Relaxed structures from a DFT study of the bcc Mo(001) / hcp Ru(10-10) junction

They can include metastable forms and reference structures, such as a clean host or a free molecule. Learned potentials proposed many of the starting structures, and made any amorphous part.

The stack (Mo46Ru56, net moment 6.2 μB), relaxed in r2SCAN under constraints:
102
Lattice="6.9656 0 0 1.2184 9.953 0 0 0 35" pbc="T T F"
Mo 2.077 0.711 6.5
Mo 6.232 2.133 6.5
Mo 3.42 3.555 6.5
Mo 0.609 4.976 6.5
Mo 4.764 6.398 6.5
Mo 1.952 7.82 6.5
Mo 6.107 9.242 6.5
Mo 0 0 8.077
Mo 4.154 1.422 8.077
Mo 1.343 2.844 8.077
Mo 5.498 4.266 8.077
Mo 2.686 5.687 8.077
Mo 6.841 7.109 8.077
Mo 4.03 8.531 8.077
Mo 2.077 0.711 9.654
Mo 6.232 2.133 9.654
Mo 3.42 3.555 9.654
Mo 0.609 4.977 9.654
Mo 4.764 6.398 9.654
Mo 1.952 7.82 9.654
Mo 6.107 9.242 9.654
Mo 5.509 4.238 11.198
Mo 2.687 5.674 11.173
Mo 6.838 7.119 11.175
Mo 4.016 8.558 11.19
Mo 6.946 0.015 11.257
Mo 4.156 1.422 11.263
Mo 1.361 2.829 11.255
Mo 4.76 6.411 12.69
Mo 1.89 7.832 12.746
Mo 3.479 3.549 12.849
Mo 0.675 4.957 12.754
Mo 6.05 9.244 12.85
Mo 2.049 0.741 12.877
Mo 6.259 2.105 12.904
Mo 5.645 4.313 14.229
Mo 2.849 5.78 14.218
Mo 6.684 7.014 14.218
Mo 3.841 8.494 14.247
Mo 4.16 1.434 14.484
Mo 1.473 2.996 14.484
Mo 8.021 9.763 14.502
Mo 1.824 0.654 16.017
Ru 6.44 2.252 16.001
Ru 4.161 3.771 16.083
Ru 5.339 8.991 16.089
Ru 2.125 5.4 16.39
Ru 7.365 7.393 16.4
Mo 4.748 6.393 16.79
Mo 6.714 4.707 16.933
Mo 2.764 8.068 16.95
Ru 4.143 1.416 17.079
Ru 1.917 2.996 17.101
Ru 7.582 9.811 17.089
Ru 3.394 4.742 18.534
Ru 6.109 8.048 18.531
Ru 0.66 1.419 18.639
Ru 5.507 3.081 18.56
Ru 1.267 6.393 18.644
Ru 3.995 9.712 18.559
Ru 5.792 5.565 19.319
Ru 3.711 7.224 19.326
Ru 1.591 8.899 19.342
Ru 5.2 0.589 19.371
Ru 3.086 2.247 19.362
Ru 0.947 3.892 19.357
Ru 1.719 0.582 20.906
Ru 6.558 2.258 20.919
Ru 4.448 3.911 20.912
Ru 2.333 5.564 20.907
Ru 7.169 7.228 20.906
Ru 5.053 8.877 20.919
Ru 4.137 1.419 21.704
Ru 2.021 3.081 21.703
Ru 6.863 4.74 21.699
Ru 4.75 6.395 21.704
Ru 2.636 8.053 21.697
Ru 7.477 9.71 21.704
Ru 0.657 1.419 23.26
Ru 5.503 3.078 23.26
Ru 3.385 4.737 23.26
Ru 1.266 6.396 23.26
Ru 6.113 8.055 23.26
Ru 3.994 9.713 23.26
Ru 5.199 0.59 24.043
Ru 3.08 2.249 24.043
Ru 0.961 3.907 24.043
Ru 5.808 5.566 24.043
Ru 3.689 7.225 24.043
Ru 1.57 8.884 24.043
Ru 1.716 0.59 25.6
Ru 6.563 2.249 25.6
Ru 4.444 3.907 25.6
Ru 2.325 5.566 25.6
Ru 7.172 7.225 25.6
Ru 5.053 8.884 25.6
Ru 4.139 1.419 26.384
Ru 2.021 3.078 26.384
Ru 6.867 4.737 26.384
Ru 4.749 6.396 26.384
Ru 2.63 8.055 26.384
Ru 7.477 9.713 26.384

One of the parted halves (Mo49), relaxed in r2SCAN with the first 21 atoms held:
49
Lattice="6.9656 0 0 1.2184 9.953 0 0 0 35" pbc="T T F"
Mo 2.077 0.711 6.5
Mo 6.232 2.133 6.5
Mo 3.42 3.555 6.5
Mo 0.609 4.976 6.5
Mo 4.764 6.398 6.5
Mo 1.952 7.82 6.5
Mo 6.107 9.242 6.5
Mo 0 0 8.077
Mo 4.154 1.422 8.077
Mo 1.343 2.844 8.077
Mo 5.498 4.266 8.077
Mo 2.686 5.687 8.077
Mo 6.841 7.109 8.077
Mo 4.03 8.531 8.077
Mo 2.077 0.711 9.654
Mo 6.232 2.133 9.654
Mo 3.42 3.555 9.654
Mo 0.609 4.977 9.654
Mo 4.764 6.398 9.654
Mo 1.952 7.82 9.654
Mo 6.107 9.242 9.654
Mo 0.005 0.005 11.234
Mo 4.154 1.422 11.232
Mo 1.338 2.839 11.234
Mo 5.498 4.268 11.243
Mo 2.691 5.69 11.231
Mo 6.836 7.107 11.231
Mo 4.029 8.529 11.242
Mo 2.09 0.704 12.785
Mo 6.219 2.14 12.785
Mo 3.413 3.551 12.815
Mo 0.612 4.972 12.813
Mo 4.764 6.398 12.765
Mo 1.949 7.825 12.813
Mo 6.114 9.245 12.816
Mo 0.031 0.015 14.397
Mo 4.154 1.422 14.413
Mo 1.313 2.83 14.399
Mo 5.485 4.275 14.441
Mo 2.725 5.706 14.392
Mo 6.802 7.091 14.392
Mo 4.042 8.522 14.44
Mo 2.194 0.639 15.808
Mo 6.115 2.197 15.809
Mo 3.215 3.481 15.835
Mo 0.863 5.02 15.842
Mo 4.764 6.397 15.793
Mo 1.697 7.784 15.842
Mo 6.314 9.321 15.835

One of the parted halves (Mo49, net moment 7.1 μB), relaxed in r2SCAN with the first 21 atoms held:
49
Lattice="6.9656 0 0 1.2184 9.953 0 0 0 35" pbc="T T F"
Mo 2.077 0.711 6.5
Mo 6.232 2.133 6.5
Mo 3.42 3.555 6.5
Mo 0.609 4.976 6.5
Mo 4.764 6.398 6.5
Mo 1.952 7.82 6.5
Mo 6.107 9.242 6.5
Mo 0 0 8.077
Mo 4.154 1.422 8.077
Mo 1.343 2.844 8.077
Mo 5.498 4.266 8.077
Mo 2.686 5.687 8.077
Mo 6.841 7.109 8.077
Mo 4.03 8.531 8.077
Mo 2.077 0.711 9.654
Mo 6.232 2.133 9.654
Mo 3.42 3.555 9.654
Mo 0.609 4.977 9.654
Mo 4.764 6.398 9.654
Mo 1.952 7.82 9.654
Mo 6.107 9.242 9.654
Mo 0.005 0.004 11.238
Mo 4.154 1.422 11.234
Mo 1.338 2.839 11.236
Mo 5.498 4.268 11.245
Mo 2.692 5.689 11.233
Mo 6.836 7.108 11.233
Mo 4.029 8.529 11.246
Mo 2.089 0.703 12.788
Mo 6.22 2.139 12.786
Mo 3.414 3.551 12.816
Mo 0.613 4.972 12.814
Mo 4.763 6.399 12.768
Mo 1.949 7.825 12.815
Mo 6.113 9.246 12.817
Mo 0.026 0.013 14.406
Mo 4.155 1.422 14.416
Mo 1.314 2.83 14.401
Mo 5.486 4.274 14.442
Mo 2.725 5.705 14.394
Mo 6.803 7.091 14.396
Mo 4.043 8.523 14.446
Mo 2.189 0.645 15.81
Mo 6.125 2.203 15.808
Mo 3.219 3.484 15.834
Mo 0.861 5.02 15.844
Mo 4.766 6.393 15.798
Mo 1.703 7.775 15.843
Mo 6.294 9.32 15.834

One of the parted halves (Ru60), relaxed in r2SCAN with the first 24 atoms held:
60
Lattice="6.9656 0 0 1.2184 9.953 0 0 0 35" pbc="T T F"
Ru 1.054 1.532 23.27
Ru 5.901 3.191 23.27
Ru 3.782 4.85 23.27
Ru 1.664 6.509 23.27
Ru 6.511 8.168 23.27
Ru 4.392 9.827 23.27
Ru 5.597 0.703 24.053
Ru 3.478 2.362 24.053
Ru 1.359 4.021 24.053
Ru 6.206 5.68 24.053
Ru 4.087 7.338 24.053
Ru 1.968 8.997 24.053
Ru 2.114 0.703 25.61
Ru 6.961 2.362 25.61
Ru 4.842 4.021 25.61
Ru 2.723 5.68 25.61
Ru 7.57 7.338 25.61
Ru 5.451 8.997 25.61
Ru 4.537 1.532 26.394
Ru 2.418 3.191 26.394
Ru 7.265 4.85 26.394
Ru 5.146 6.509 26.394
Ru 3.028 8.168 26.394
Ru 7.875 9.827 26.394
Ru 2.113 0.702 16.357
Ru 6.961 2.363 16.358
Ru 4.839 4.019 16.358
Ru 2.724 5.68 16.358
Ru 7.569 7.338 16.358
Ru 5.451 8.997 16.359
Ru 4.538 1.533 17.039
Ru 2.419 3.193 17.039
Ru 7.266 4.851 17.04
Ru 5.147 6.509 17.039
Ru 3.028 8.168 17.04
Ru 7.874 9.827 17.039
Ru 1.054 1.533 18.582
Ru 5.902 3.191 18.582
Ru 3.782 4.851 18.582
Ru 1.665 6.509 18.582
Ru 6.51 8.169 18.582
Ru 4.393 9.827 18.582
Ru 5.596 0.704 19.349
Ru 3.477 2.362 19.349
Ru 1.358 4.021 19.349
Ru 6.205 5.679 19.348
Ru 4.087 7.339 19.349
Ru 1.966 8.996 19.349
Ru 2.113 0.703 20.934
Ru 6.96 2.362 20.934
Ru 4.842 4.021 20.934
Ru 2.722 5.679 20.934
Ru 7.569 7.338 20.934
Ru 5.45 8.997 20.935
Ru 4.537 1.532 21.713
Ru 2.419 3.191 21.713
Ru 7.265 4.85 21.713
Ru 5.147 6.509 21.713
Ru 3.028 8.167 21.713
Ru 7.875 9.827 21.714
